Relaxed point defects in Ga4GeSb2Se (I-42m)

Each is one defect in a periodic cell, named by the atoms that it adds and removes. Nearby atoms may have rearranged, and its site needn't be the most stable one. Unless it was free, the lattice is the bulk crystal's, which may come from another functional.

One Ga vacancy (Ga23Ge6Sb12Se6, charge -3), loosely relaxed in r2SCAN+rVV10:
47
Lattice="2.9604 -8.8811 -5.9274 2.9604 8.8811 -5.9274 8.8811 -2.9604 5.9274" pbc="T T T"
Sb 5.91 -2.952 -8.883
Ga 7.556 -1.48 -7.425
Ga 4.42 1.616 -7.4
Ga 4.444 -4.405 -7.286
Ge 8.906 -2.923 -5.962
Se 5.972 -5.892 -5.934
Ge 2.961 -2.994 -5.894
Se 5.918 0.003 -5.941
Se 11.833 0.009 -5.922
Ge 2.971 2.962 -5.945
Se 5.922 5.909 -5.934
Ge 3.181 -8.656 -5.546
Ga 7.472 -4.373 -4.604
Ga 13.42 -4.334 -4.565
Ga 7.467 1.544 -4.561
Ga 4.377 -1.533 -4.513
Ga 10.331 -1.544 -4.53
Ga 4.374 4.409 -4.534
Sb 5.634 -8.704 -3.239
Sb 3.103 -6.205 -3.21
Sb 8.836 -5.939 -2.968
Sb 5.903 -3.012 -2.976
Sb 8.865 -0.017 -2.968
Sb 5.927 2.964 -2.989
Sb 11.827 -2.986 -2.937
Sb 2.95 -0.012 -2.913
Ga 7.216 -7.479 -1.513
Ga 4.365 -4.631 -1.504
Ga 10.41 -4.551 -1.389
Ga 7.293 -1.435 -1.395
Ga 10.42 1.43 -1.41
Ga 4.495 1.476 -1.366
Ga 7.358 4.51 -1.419
Ga 10.514 -10.515 -1.232
Ga 1.323 -1.33 -1.232
Ge 5.915 -5.937 -0.085
Se 8.873 -2.961 0.008
Ge 5.891 -0.013 0.03
Se 8.864 2.943 0.003
Ga 7.301 -4.528 1.382
Ga 10.443 -1.41 1.43
Ga 7.335 1.396 1.43
Ga 10.469 -7.409 1.511
Ga 4.421 -1.37 1.501
Sb 8.897 -5.873 2.983
Sb 5.964 -2.929 2.985
Sb 8.879 -0.021 3.013

One Ga vacancy (Ga23Ge6Sb12Se6, charge -2, atomic moments summing to 0.6 μB), loosely relaxed in r2SCAN+rVV10:
47
Lattice="2.9604 -8.8811 -5.9274 2.9604 8.8811 -5.9274 8.8811 -2.9604 5.9274" pbc="T T T"
Sb 5.904 -2.96 -8.901
Ga 7.501 -1.495 -7.4
Ga 4.406 1.543 -7.363
Ga 4.451 -4.415 -7.304
Ge 8.911 -2.917 -5.968
Se 5.962 -5.89 -5.933
Ge 2.984 -2.993 -5.92
Se 5.911 -0.015 -5.916
Se 11.828 0.003 -5.932
Ge 2.977 2.965 -5.947
Ge 3.163 -8.668 -5.557
Ga 7.464 -4.367 -4.619
Ga 13.41 -4.347 -4.579
Ga 4.367 -1.546 -4.498
Ga 10.325 -1.539 -4.523
Ga 7.459 1.535 -4.541
Ga 4.381 4.407 -4.539
Sb 5.593 -8.663 -3.162
Sb 3.128 -6.239 -3.124
Sb 8.843 -5.923 -2.987
Sb 5.912 -3.008 -2.977
Sb 8.86 -0.022 -2.961
Sb 5.924 2.969 -2.991
Sb 11.823 -3.001 -2.948
Sb 2.95 -0.009 -2.914
Ga 7.237 -7.412 -1.492
Ga 4.427 -4.612 -1.475
Ga 10.402 -4.553 -1.388
Ga 7.294 -1.442 -1.387
Ga 10.413 1.422 -1.411
Ga 4.484 1.491 -1.378
Ga 7.355 4.508 -1.424
Ga 10.509 -10.504 -1.253
Ga 1.332 -1.331 -1.249
Ge 5.921 -5.934 -0.033
Se 2.956 -2.964 -0.017
Se 8.877 -2.965 0.009
Ge 5.895 0.018 0.008
Se 8.866 2.945 -0.013
Ga 10.506 -7.437 1.439
Ga 7.32 -4.518 1.394
Ga 10.449 -1.416 1.423
Ga 4.393 -1.326 1.437
Ga 7.342 1.4 1.426
Sb 8.93 -5.909 2.99
Sb 5.935 -2.903 2.977
Sb 8.885 -0.022 2.999

One interstitial Se atom (Ga24Ge6Sb12Se7, charge -2), loosely relaxed in r2SCAN+rVV10:
49
Lattice="2.9604 -8.8811 -5.9274 2.9604 8.8811 -5.9274 8.8811 -2.9604 5.9274" pbc="T T T"
Sb 5.927 -3.015 -8.915
Sb 6.046 2.974 -8.744
Ga 7.513 -1.478 -7.447
Ga 4.339 -4.409 -7.349
Ga 4.442 1.485 -7.337
Se 5.956 -5.853 -5.994
Ge 9.095 -2.761 -6.047
Ge 3.033 2.942 -5.985
Ge 2.965 -3.022 -5.859
Se 5.971 -0.022 -5.915
Se 11.64 0.511 -5.223
Ga 4.094 -7.185 -4.813
Ga 7.611 -4.218 -4.665
Ga 4.44 4.367 -4.576
Ga 13.429 -4.374 -4.549
Ga 4.418 -1.561 -4.541
Ga 7.559 1.512 -4.529
Ga 10.456 -1.438 -4.426
Sb 5.489 -8.871 -3.479
Sb 8.879 -5.879 -3.084
Sb 5.973 -2.982 -2.988
Sb 2.993 -0.008 -2.969
Sb 5.966 2.941 -2.98
Sb 11.88 -3.033 -2.931
Sb 8.876 -0.045 -2.878
Ga 7.051 -7.412 -1.984
Se 8.179 -9.596 -1.916
Ga 7.457 4.525 -1.484
Ga 10.434 -4.591 -1.383
Ga 7.3 -1.43 -1.351
Ga 4.54 1.4 -1.412
Ga 10.485 1.424 -1.434
Ga 4.607 -4.466 -1.274
Ga 1.474 -1.264 -1.233
Ge 6.032 -6.127 -0.188
Ge 11.648 -11.717 -0.138
Se 8.946 -2.992 -0.038
Se 2.988 -2.94 -0.002
Se 8.941 2.968 -0.022
Ge 5.925 0.001 0.053
Ga 7.64 -4.911 1.146
Ga 10.498 -1.416 1.357
Ga 7.391 1.444 1.359
Ga 4.642 -1.35 1.633
Ga 10.556 -7.284 1.72
Sb 6.008 -3.445 2.493
Sb 8.905 -0.043 2.877
Sb 9.031 -5.801 3.141
Ga 7.378 -1.85 4.015

One interstitial Se atom (Ga24Ge6Sb12Se7, charge -1, atomic moments summing to 0.6 μB), loosely relaxed in r2SCAN+rVV10:
49
Lattice="2.9604 -8.8811 -5.9274 2.9604 8.8811 -5.9274 8.8811 -2.9604 5.9274" pbc="T T T"
Sb 5.948 -2.989 -8.927
Ga 4.381 -4.402 -7.375
Ga 7.502 -1.497 -7.398
Ga 4.441 1.494 -7.356
Se 5.963 -5.876 -6.006
Ge 9.044 -2.818 -6.012
Ge 3.048 2.956 -5.998
Ge 2.998 -2.995 -5.921
Se 5.969 -0.013 -5.929
Se 11.481 0.545 -5.148
Ga 4.205 -7.299 -4.815
Ga 13.424 -4.377 -4.559
Ga 7.571 -4.266 -4.648
Ga 4.426 -1.553 -4.553
Ga 4.444 4.381 -4.581
Ga 7.549 1.522 -4.538
Ga 10.347 -1.499 -4.37
Sb 5.602 -8.872 -3.341
Sb 8.906 -5.881 -3.093
Sb 5.952 -2.996 -2.999
Sb 2.991 -0.017 -2.99
Sb 5.963 2.946 -2.99
Sb 3.062 -5.952 -2.916
Sb 11.886 -3.026 -2.943
Sb 8.817 -0.041 -2.853
Ga 7.111 -7.336 -1.901
Se 8.313 -9.547 -1.674
Ga 7.427 4.51 -1.457
Ga 10.435 -4.571 -1.404
Ga 4.538 1.394 -1.424
Ga 10.467 1.406 -1.437
Ga 4.534 -4.48 -1.344
Ga 7.268 -1.46 -1.341
Ga 1.468 -1.358 -1.322
Ge 5.982 -6.052 -0.175
Se 8.945 -2.981 -0.053
Se 2.982 -2.946 -0.032
Se 8.946 2.97 -0.035
Ge 5.921 0.003 0.051
Ga 7.556 -4.778 1.143
Ga 10.52 -1.412 1.334
Ga 7.404 1.439 1.339
Ga 10.578 -7.3 1.576
Ga 4.632 -1.346 1.619
Sb 6.002 -3.332 2.612
Sb 8.946 -0.02 2.851
Sb 8.98 -5.864 3.032
Ga 7.492 -1.793 4.083
Ge 8.761 -2.912 5.788

One interstitial Sb atom (Ga24Ge6Sb13Se6, charge +1), loosely relaxed in r2SCAN+rVV10:
49
Lattice="2.9604 -8.8811 -5.9274 2.9604 8.8811 -5.9274 8.8811 -2.9604 5.9274" pbc="T T T"
Ge 5.982 -0.03 -11.789
Sb 5.915 -3.077 -8.864
Sb 8.847 -0.067 -8.844
Sb 5.912 2.942 -8.85
Ga 7.407 -1.611 -7.279
Ga 4.319 1.523 -7.323
Ga 4.616 -4.569 -7.026
Se 5.921 0.007 -5.953
Ge 3.05 -2.967 -5.924
Ge 8.923 -2.984 -5.948
Ge 8.864 3.001 -5.874
Se 11.839 -0.024 -5.843
Se 6.143 -6.065 -5.745
Ga 4.406 4.449 -4.644
Ga 4.402 -7.469 -4.451
Ga 7.648 -4.456 -4.486
Ga 13.437 -4.395 -4.497
Ga 4.466 -1.555 -4.529
Ga 10.316 -1.58 -4.526
Ga 7.442 1.538 -4.544
Sb 11.468 -6.579 -3.122
Sb 5.875 2.991 -3.079
Sb 5.98 -3.052 -3.019
Sb 2.963 -0.021 -3.05
Sb 8.87 -0.025 -3.035
Sb 11.799 -3.021 -2.944
Sb 8.775 -5.99 -2.681
Ga 10.47 1.442 -1.6
Ga 7.262 4.643 -1.645
Ga 7.353 -1.465 -1.488
Ga 4.483 1.443 -1.532
Ga 4.509 -4.496 -1.392
Ga 1.443 -1.392 -1.416
Ga 10.281 -10.573 -1.2
Ga 7.209 -7.476 -1.233
Ga 10.33 -4.426 -1.2
Se 9.029 3.231 -0.513
Ge 5.904 0.006 -0.233
Ge 11.806 0.088 -0.066
Se 3.022 -2.869 -0.033
Se 8.836 -2.812 0.069
Ga 7.495 1.585 0.614
Ga 10.513 -7.339 1.395
Ga 7.364 -4.453 1.4
Ga 4.555 -1.251 1.365
Ga 10.439 -1.329 1.397
Sb 8.968 -5.873 2.873
Sb 5.927 -2.843 2.855
Sb 9.083 -0.326 3.409

One interstitial Sb atom (Ga24Ge6Sb13Se6, charge +3), relaxed in r2SCAN+rVV10:
49
Lattice="2.9604 -8.8811 -5.9274 2.9604 8.8811 -5.9274 8.8811 -2.9604 5.9274" pbc="T T T"
Sb 5.946 -2.985 -8.907
Sb 8.82 -0.091 -8.94
Sb 5.91 2.875 -8.941
Ga 4.418 -4.302 -7.263
Ga 7.427 -1.603 -7.256
Ga 4.388 1.497 -7.323
Se 5.79 5.742 -6.074
Se 5.937 -5.882 -5.912
Ge 2.999 -2.948 -5.855
Ge 8.911 -2.943 -5.885
Se 5.931 -0.01 -5.933
Ge 8.73 3.019 -5.849
Ga 4.437 -7.421 -4.594
Ga 13.428 -4.364 -4.5
Ga 7.43 -4.332 -4.533
Ga 4.414 -1.493 -4.5
Ga 10.322 -1.539 -4.497
Ga 7.427 1.469 -4.488
Ga 4.34 4.279 -4.502
Sb 8.889 -8.892 -3.118
Sb 8.898 -5.863 -2.977
Sb 11.856 -2.982 -2.978
Sb 5.911 -2.948 -2.934
Sb 2.98 0.022 -2.943
Sb 8.883 -0.021 -2.943
Sb 5.94 2.937 -2.946
Ga 4.468 -4.563 -1.49
Ga 1.432 -1.491 -1.499
Ga 10.503 -4.521 -1.354
Ga 7.394 -1.482 -1.364
Ga 10.476 1.389 -1.446
Ga 4.47 1.473 -1.352
Ga 7.294 4.545 -1.407
Ga 10.615 -10.562 -1.322
Ga 7.186 -7.248 -1.299
Se 9.027 3.101 -0.157
Se 8.921 -8.911 0.012
Se 8.909 -3.005 -0.009
Ge 0.175 -0.126 0.043
Ge 5.94 0.002 -0.014
Ge 11.838 -0.045 -0.03
Ga 4.286 -1.675 1.177
Ga 7.574 1.677 1.208
Ga 7.402 -4.539 1.315
Ga 10.455 -7.379 1.382
Ga 10.438 -1.474 1.351
Sb 8.882 -5.966 2.885
Sb 5.946 -3.026 2.903
Sb 8.976 0.073 2.915

One interstitial Sb atom (Ga24Ge6Sb13Se6, charge -1), loosely relaxed in r2SCAN+rVV10:
49
Lattice="2.9604 -8.8811 -5.9274 2.9604 8.8811 -5.9274 8.8811 -2.9604 5.9274" pbc="T T T"
Ge 5.96 -0.167 -11.682
Sb 5.936 2.924 -8.873
Sb 6.202 -3.082 -8.612
Ga 4.418 -4.482 -7.329
Ga 7.456 -1.332 -7.169
Ga 4.437 1.542 -7.213
Ge 3.017 -3.022 -5.956
Se 5.963 -6.001 -5.897
Ge 8.803 -2.823 -5.929
Se 11.889 -0.056 -5.913
Se 5.924 5.845 -5.943
Se 5.895 0.061 -5.839
Se 11.143 -4.428 -5.734
Ga 7.547 -4.451 -4.58
Ga 4.412 -7.495 -4.508
Ga 10.432 -1.657 -4.515
Ga 4.417 -1.63 -4.506
Ga 7.556 1.506 -4.506
Ga 4.364 4.313 -4.545
Ga 13.642 -4.55 -4.181
Sb 5.968 -8.897 -2.963
Sb 8.998 -5.987 -3.012
Sb 6 -3.039 -2.982
Sb 8.933 -0.115 -3.02
Sb 5.926 2.891 -3.041
Sb 11.995 -2.985 -2.857
Sb 3.007 -0.076 -2.942
Ga 6.973 4.851 -1.808
Ga 10.524 1.276 -1.589
Ga 7.417 -7.344 -1.433
Ga 4.543 -4.546 -1.413
Ga 10.493 -4.539 -1.405
Ga 1.431 -1.466 -1.359
Ga 7.37 -1.461 -1.408
Ga 4.543 1.405 -1.408
Ga 10.376 -10.695 -1.21
Ge 5.968 -5.969 -0.024
Se 8.907 -3.011 -0.014
Ge 5.931 -0.037 -0.042
Ge 11.828 -0.047 -0.016
Sb 9.435 2.276 0.488
Ga 4.468 -1.407 1.28
Ga 10.473 -7.372 1.384
Ga 7.346 -4.529 1.382
Ga 10.443 -1.489 1.432
Ga 7.367 1.086 1.563
Sb 5.92 -2.894 2.824
Sb 8.933 -5.934 2.921
Sb 8.879 -0.29 3.17

One interstitial Sb atom (Ga24Ge6Sb13Se6, charge +2, atomic moments summing to 0.6 μB), relaxed in r2SCAN+rVV10:
49
Lattice="2.9604 -8.8811 -5.9274 2.9604 8.8811 -5.9274 8.8811 -2.9604 5.9274" pbc="T T T"
Sb 8.833 -0.092 -8.986
Sb 5.947 -2.974 -8.903
Sb 5.939 2.858 -8.906
Ga 4.392 -4.325 -7.304
Ga 7.452 -1.581 -7.274
Ga 4.39 1.486 -7.307
Se 5.761 5.716 -6.079
Se 5.942 -5.87 -5.953
Ge 2.974 -3.002 -5.863
Ge 8.93 -2.917 -5.886
Se 5.93 -0.025 -5.915
Ge 8.764 2.983 -5.857
Se 11.863 -0.052 -5.758
Ga 4.451 -7.397 -4.607
Ga 7.43 -4.314 -4.562
Ga 13.447 -4.331 -4.496
Ga 4.39 -1.533 -4.509
Ga 7.435 1.469 -4.481
Ga 4.336 4.28 -4.503
Ga 10.318 -1.551 -4.419
Sb 8.885 -8.873 -3.032
Sb 8.887 -5.877 -3.036
Sb 2.981 0.014 -2.956
Sb 5.907 -2.962 -2.939
Sb 11.852 -3.017 -2.932
Sb 8.877 -0.014 -2.911
Sb 5.955 2.963 -2.949
Ga 4.482 -4.571 -1.462
Ga 1.429 -1.46 -1.474
Ga 10.472 -4.579 -1.36
Ga 7.363 -1.468 -1.362
Ga 10.484 1.412 -1.437
Ga 4.49 1.474 -1.38
Ga 7.327 4.579 -1.42
Ga 10.555 -10.512 -1.319
Ga 7.231 -7.3 -1.29
Se 9.067 3.155 -0.164
Se 8.892 -3.024 -0.035
Ge 0.151 -0.067 0.033
Ge 5.927 0.013 -0.009
Ge 11.832 -0.05 -0.022
Ga 4.314 -1.643 1.101
Ga 7.552 1.659 1.118
Ga 7.407 -4.559 1.321
Ga 10.426 -1.497 1.339
Ga 10.466 -7.399 1.451
Sb 8.903 -5.945 2.908
Sb 5.942 -3.002 2.853
Sb 8.954 0.068 2.861

One interstitial Ge atom (Ga24Ge7Sb12Se6, charge +2), relaxed in r2SCAN+rVV10:
49
Lattice="2.9604 -8.8811 -5.9274 2.9604 8.8811 -5.9274 8.8811 -2.9604 5.9274" pbc="T T T"
Sb 5.939 -2.987 -8.905
Sb 8.873 -0.061 -8.914
Sb 5.92 2.899 -8.927
Ga 4.398 -4.336 -7.294
Ga 7.441 -1.587 -7.288
Ga 4.387 1.507 -7.328
Se 5.839 5.788 -6.028
Se 5.928 -5.897 -5.92
Ge 2.988 -2.954 -5.886
Ge 8.897 -2.956 -5.902
Se 5.932 -0.009 -5.937
Ge 8.795 2.992 -5.877
Ga 4.438 -7.442 -4.563
Ga 7.443 -4.363 -4.53
Ga 13.424 -4.372 -4.512
Ga 4.407 -1.512 -4.516
Ga 10.315 -1.547 -4.513
Ga 7.443 1.489 -4.506
Ga 4.351 4.3 -4.514
Ge 8.909 -8.902 -3.127
Sb 8.889 -5.917 -2.977
Sb 11.854 -2.98 -2.981
Sb 2.981 0.014 -2.953
Sb 8.88 -0.023 -2.954
Sb 5.938 2.939 -2.959
Sb 5.917 -2.957 -2.95
Ga 4.491 -4.554 -1.461
Ga 1.442 -1.476 -1.465
Ga 10.474 -4.528 -1.385
Ga 7.366 -1.461 -1.369
Ga 10.463 1.393 -1.444
Ga 4.486 1.454 -1.361
Ga 7.307 4.54 -1.42
Ga 10.567 -10.524 -1.342
Ga 7.257 -7.294 -1.322
Se 8.987 3.062 -0.125
Se 8.918 -8.906 -0.005
Se 8.901 -2.999 -0.015
Ge 0.139 -0.09 0.032
Ge 5.933 0.001 0.014
Ge 11.836 -0.037 -0.026
Ga 4.347 -1.598 1.236
Ga 7.507 1.609 1.239
Ga 7.386 -4.52 1.347
Ga 10.45 -7.373 1.383
Ga 10.428 -1.465 1.361
Sb 8.891 -5.952 2.905
Sb 5.949 -2.981 2.922
Sb 8.922 0.044 2.918

One interstitial Ge atom (Ga24Ge7Sb12Se6, charge -2), loosely relaxed in r2SCAN+rVV10:
49
Lattice="2.9604 -8.8811 -5.9274 2.9604 8.8811 -5.9274 8.8811 -2.9604 5.9274" pbc="T T T"
Sb 5.977 -3.003 -8.851
Sb 8.812 -0.05 -8.859
Ga 4.077 1.971 -7.675
Ga 4.358 -4.377 -7.326
Ga 7.561 -1.729 -7.214
Se 6.139 1.015 -7.146
Se 11.765 -0.017 -5.964
Se 5.868 -5.944 -5.911
Ge 8.957 -3.174 -5.943
Ge 14.768 -2.972 -5.886
Se 5.916 5.913 -5.905
Ge 8.795 2.836 -5.804
Ge 2.972 3.017 -5.828
Ge 6.368 -0.593 -5.407
Ga 10.203 -1.586 -4.59
Ga 7.418 -4.412 -4.499
Ga 4.368 -1.609 -4.52
Ga 4.472 4.347 -4.459
Ga 4.254 -7.445 -4.417
Ga 13.424 -4.4 -4.443
Ga 7.506 1.284 -4.354
Sb 2.849 -5.577 -3.216
Sb 11.814 -2.888 -3.073
Sb 2.976 -0.035 -2.951
Sb 11.8 3.001 -2.95
Sb 8.836 5.916 -2.96
Sb 8.852 -5.932 -2.924
Sb 5.871 -3.042 -2.877
Sb 6.007 2.892 -2.928
Sb 9.066 -0.042 -2.788
Ga 10.418 -4.385 -1.48
Ga 10.384 -10.455 -1.377
Ga 7.264 -7.35 -1.387
Ga 1.407 -1.396 -1.372
Ga 7.347 -1.427 -1.411
Ga 4.486 1.437 -1.38
Ga 4.456 -4.629 -1.325
Ga 7.452 4.371 -1.335
Ga 10.502 1.465 -1.242
Ge 11.806 -5.817 -0.109
Se 8.868 -2.97 0.026
Ge 5.915 -0.01 -0.009
Se 8.925 2.915 0.081
Ga 10.251 -7.136 1.153
Ga 7.278 -4.508 1.39
Ga 10.428 -1.452 1.415
Ga 4.474 -1.38 1.417
Ga 7.307 1.39 1.441
Sb 8.869 -0.037 2.983

One interstitial Ge atom (Ga24Ge7Sb12Se6, charge -4), loosely relaxed in r2SCAN+rVV10:
49
Lattice="2.9604 -8.8811 -5.9274 2.9604 8.8811 -5.9274 8.8811 -2.9604 5.9274" pbc="T T T"
Ge 6.016 -0.108 -11.68
Sb 5.973 -3.046 -8.949
Sb 8.923 -0.012 -8.794
Ga 4.395 -4.387 -7.307
Ga 7.251 -1.482 -7.285
Ga 4.421 1.694 -7.156
Se 5.994 -5.919 -5.877
Ge 2.967 -2.952 -5.906
Ge 8.748 -2.819 -5.932
Se 5.875 0.049 -5.852
Ge 8.837 2.916 -5.861
Se 11.796 0.025 -5.817
Ga 4.235 4.036 -5.396
Ga 7.583 -4.433 -4.492
Ga 13.328 -4.427 -4.479
Ga 4.393 -1.554 -4.486
Ga 10.231 -1.522 -4.479
Ga 4.463 -7.461 -4.449
Ga 7.337 1.602 -4.424
Sb 5.706 3.182 -3.131
Sb 9.087 -6.034 -3.028
Sb 5.997 -2.985 -2.975
Sb 11.894 -2.904 -2.961
Sb 3.035 -5.883 -2.905
Sb 3.1 0.085 -2.896
Sb 8.821 0.06 -2.939
Sb 11.906 2.989 -2.847
Ga 7.092 4.754 -1.543
Ga 7.396 -7.274 -1.374
Ga 10.439 -4.474 -1.396
Ga 4.715 1.523 -1.378
Ga 10.298 1.571 -1.361
Ga 4.561 -4.415 -1.317
Ga 7.358 -1.456 -1.341
Ga 1.569 -1.366 -1.314
Ga 10.391 -10.591 -1.12
Ge 10.939 -0.948 -0.885
Se 8.723 3.452 -0.222
Se 3.168 -2.79 0.037
Se 8.726 -3.154 0.087
Ge 6.141 0.132 0.061
Ge 10.603 1.05 0.981
Ga 7.874 1.352 1.317
Ga 4.671 -1.213 1.41
Ga 10.441 -7.315 1.466
Ga 7.257 -4.591 1.52
Ga 10.432 -1.432 1.491
Sb 5.912 -2.881 2.984
Sb 8.786 -0.209 3.267

One interstitial Ge atom (Ga24Ge7Sb12Se6, charge +1, atomic moments summing to 0.6 μB), loosely relaxed in r2SCAN+rVV10:
49
Lattice="2.9604 -8.8811 -5.9274 2.9604 8.8811 -5.9274 8.8811 -2.9604 5.9274" pbc="T T T"
Sb 5.94 -2.976 -8.906
Sb 5.942 2.881 -8.905
Ga 4.386 -4.351 -7.319
Ga 7.464 -1.569 -7.301
Ga 4.392 1.496 -7.319
Se 5.934 -5.888 -5.951
Se 5.811 5.764 -6.04
Ge 2.97 -2.998 -5.89
Ge 8.918 -2.935 -5.905
Se 5.933 -0.023 -5.926
Ge 8.827 2.948 -5.904
Se 11.86 -0.048 -5.792
Ga 4.437 -7.429 -4.589
Ga 7.448 -4.341 -4.551
Ga 13.437 -4.343 -4.516
Ga 4.389 -1.543 -4.517
Ga 7.454 1.492 -4.506
Ga 4.348 4.301 -4.518
Ga 10.308 -1.557 -4.442
Ge 8.893 -8.886 -3.057
Sb 5.915 -8.941 -3.032
Sb 8.88 -5.92 -3.025
Sb 2.983 0.012 -2.96
Sb 5.953 2.959 -2.962
Sb 5.919 -2.963 -2.947
Sb 11.85 -3.012 -2.944
Sb 8.871 -0.017 -2.927
Ga 4.501 -4.564 -1.447
Ga 10.451 -4.57 -1.38
Ga 7.351 -1.452 -1.353
Ga 1.435 -1.445 -1.448
Ga 10.47 1.414 -1.439
Ga 4.504 1.457 -1.371
Ga 7.341 4.565 -1.431
Ga 10.498 -10.46 -1.347
Ga 7.31 -7.353 -1.328
Se 9.017 3.102 -0.131
Se 8.887 -3.018 -0.029
Ge 0.098 -0.036 0.002
Ge 5.92 0.005 0.032
Ge 11.834 -0.041 -0.026
Ga 4.362 -1.585 1.191
Ga 7.497 1.596 1.194
Ga 7.378 -4.546 1.343
Ga 10.462 -7.382 1.445
Ga 10.424 -1.475 1.355
Sb 8.907 -5.931 2.921
Sb 5.95 -2.965 2.877
Sb 8.91 0.04 2.88

One interstitial Ge atom (Ga24Ge7Sb12Se6, charge -1, atomic moments summing to 0.5 μB), loosely relaxed in r2SCAN+rVV10:
49
Lattice="2.9604 -8.8811 -5.9274 2.9604 8.8811 -5.9274 8.8811 -2.9604 5.9274" pbc="T T T"
Sb 5.949 -2.997 -8.842
Sb 8.797 -0.029 -8.839
Ga 4.117 1.903 -7.553
Ga 4.351 -4.401 -7.321
Ga 7.61 -1.776 -7.252
Se 6.245 1.23 -6.685
Se 11.782 -0.033 -5.959
Se 5.873 -5.956 -5.912
Ge 9.002 -3.197 -5.943
Ge 14.776 -2.981 -5.912
Se 5.915 5.92 -5.914
Ge 8.951 2.98 -5.825
Ge 6.387 -0.771 -5.38
Ga 10.248 -1.607 -4.583
Ga 4.292 -7.457 -4.479
Ga 7.433 -4.424 -4.51
Ga 13.418 -4.393 -4.46
Ga 4.317 -1.628 -4.479
Ga 7.48 1.562 -4.457
Ga 4.404 4.394 -4.517
Sb 2.866 -5.693 -3.16
Sb 11.838 -2.914 -3.007
Sb 8.894 -0.054 -2.954
Sb 2.943 -0.034 -2.953
Sb 11.796 2.984 -2.97
Sb 8.839 5.919 -2.967
Sb 8.863 -5.95 -2.943
Sb 5.851 -3.077 -2.901
Sb 5.911 2.94 -2.937
Ga 10.42 -4.439 -1.46
Ga 10.382 -10.459 -1.382
Ga 7.293 -7.353 -1.384
Ga 7.29 -1.451 -1.43
Ga 1.396 -1.435 -1.38
Ga 4.471 1.401 -1.38
Ga 10.38 1.431 -1.373
Ga 7.461 4.348 -1.371
Ga 4.47 -4.622 -1.327
Ge 11.802 -5.875 -0.079
Se 8.911 -2.912 -0.021
Ge 5.91 -0.018 -0.002
Ge 11.77 0.104 0.051
Se 8.921 2.906 0.057
Ga 10.279 -7.21 1.213
Ga 7.39 -4.393 1.387
Ga 4.455 -1.376 1.431
Ga 10.432 -1.425 1.411
Ga 7.321 1.387 1.419
Sb 8.861 -0.039 2.976

One interstitial Ge atom (Ga24Ge7Sb12Se6, charge -3, atomic moments summing to 0.5 μB), loosely relaxed in r2SCAN+rVV10:
49
Lattice="2.9604 -8.8811 -5.9274 2.9604 8.8811 -5.9274 8.8811 -2.9604 5.9274" pbc="T T T"
Ge 6.002 -0.065 -11.687
Sb 6.017 -3.05 -8.942
Sb 8.919 -0.01 -8.812
Ga 4.42 -4.361 -7.296
Ga 7.3 -1.483 -7.276
Ga 4.428 1.745 -7.117
Se 5.993 -5.913 -5.881
Ge 2.957 -2.958 -5.9
Ge 8.786 -2.826 -5.925
Se 5.877 0.041 -5.86
Ge 8.839 2.915 -5.877
Se 11.815 0.014 -5.831
Ga 4.3 3.995 -5.331
Ga 4.458 -7.439 -4.45
Ga 7.581 -4.427 -4.505
Ga 4.393 -1.56 -4.494
Ga 10.277 -1.54 -4.466
Ga 7.353 1.583 -4.451
Ga 13.376 -4.399 -4.425
Sb 5.737 3.138 -3.114
Sb 9.059 -6.027 -3.027
Sb 5.994 -2.989 -2.987
Sb 3.023 -5.877 -2.906
Sb 11.909 -2.898 -2.899
Sb 8.84 0.047 -2.948
Sb 3.071 0.064 -2.915
Sb 11.889 2.98 -2.84
Ga 7.111 4.735 -1.546
Ga 7.39 -7.285 -1.384
Ga 10.431 -4.498 -1.4
Ga 7.349 -1.452 -1.367
Ga 4.677 1.507 -1.387
Ga 4.558 -4.415 -1.335
Ga 1.537 -1.362 -1.319
Ga 10.209 1.647 -1.342
Ga 10.377 -10.567 -1.16
Ge 10.906 -0.857 -0.888
Se 8.714 3.427 -0.154
Se 3.158 -2.792 0.023
Ge 6.119 0.121 0.041
Se 8.728 -3.161 0.055
Ge 10.657 1.024 1.014
Ga 7.801 1.371 1.333
Ga 4.655 -1.231 1.401
Ga 10.435 -7.322 1.471
Ga 7.27 -4.605 1.504
Ga 10.37 -1.491 1.471
Sb 5.919 -2.896 2.964
Sb 8.822 -0.165 3.234

One interstitial Ga atom (Ga25Ge6Sb12Se6, charge +3), relaxed in r2SCAN+rVV10:
49
Lattice="2.9604 -8.8811 -5.9274 2.9604 8.8811 -5.9274 8.8811 -2.9604 5.9274" pbc="T T T"
Sb 6.066 -2.929 -8.818
Ga 4.419 1.528 -7.41
Ga 4.428 -4.456 -7.29
Ga 7.468 -1.322 -7.17
Se 5.947 -5.963 -5.924
Ge 8.821 -2.915 -5.894
Se 11.814 0.01 -5.903
Se 5.859 0.097 -5.873
Ga 4.394 -7.431 -4.498
Ga 7.472 -4.426 -4.534
Ga 13.429 -4.311 -4.546
Ga 4.42 -1.607 -4.549
Ga 10.307 -1.53 -4.527
Ga 7.513 1.564 -4.505
Ga 4.51 4.378 -4.53
Sb 5.921 -8.862 -2.972
Sb 8.903 -5.961 -2.981
Sb 2.986 -5.87 -2.95
Sb 5.94 -3.012 -2.982
Sb 11.814 -2.978 -2.953
Sb 3.012 -0.068 -2.984
Sb 8.861 -0.046 -2.958
Sb 5.944 2.922 -2.945
Ga 10.355 1.482 -1.5
Ga 7.213 4.662 -1.5
Ga 7.337 -7.331 -1.401
Ga 4.525 -4.486 -1.363
Ga 10.411 -4.546 -1.417
Ga 7.336 -1.484 -1.408
Ga 1.452 -1.439 -1.408
Ga 4.495 1.395 -1.401
Ga 10.283 -10.481 -1.256
Se 8.802 3.06 -0.078
Ge 5.941 -5.917 0.002
Ge 11.845 -5.935 -0.026
Se 8.877 -3.021 -0.046
Se 2.981 -2.949 -0.013
Ge 5.898 -0.07 -0.048
Ge 0.086 0.037 -0.026
Ge 11.788 0.023 0.026
Ga 7.273 1.382 1.335
Ga 10.43 -7.361 1.384
Ga 7.362 -4.523 1.398
Ga 10.409 -1.588 1.375
Ga 4.475 -1.421 1.404
Ga 10.355 1.521 1.466
Sb 8.925 -5.911 2.948
Sb 5.938 -2.944 2.917
Sb 8.847 -0.14 2.963
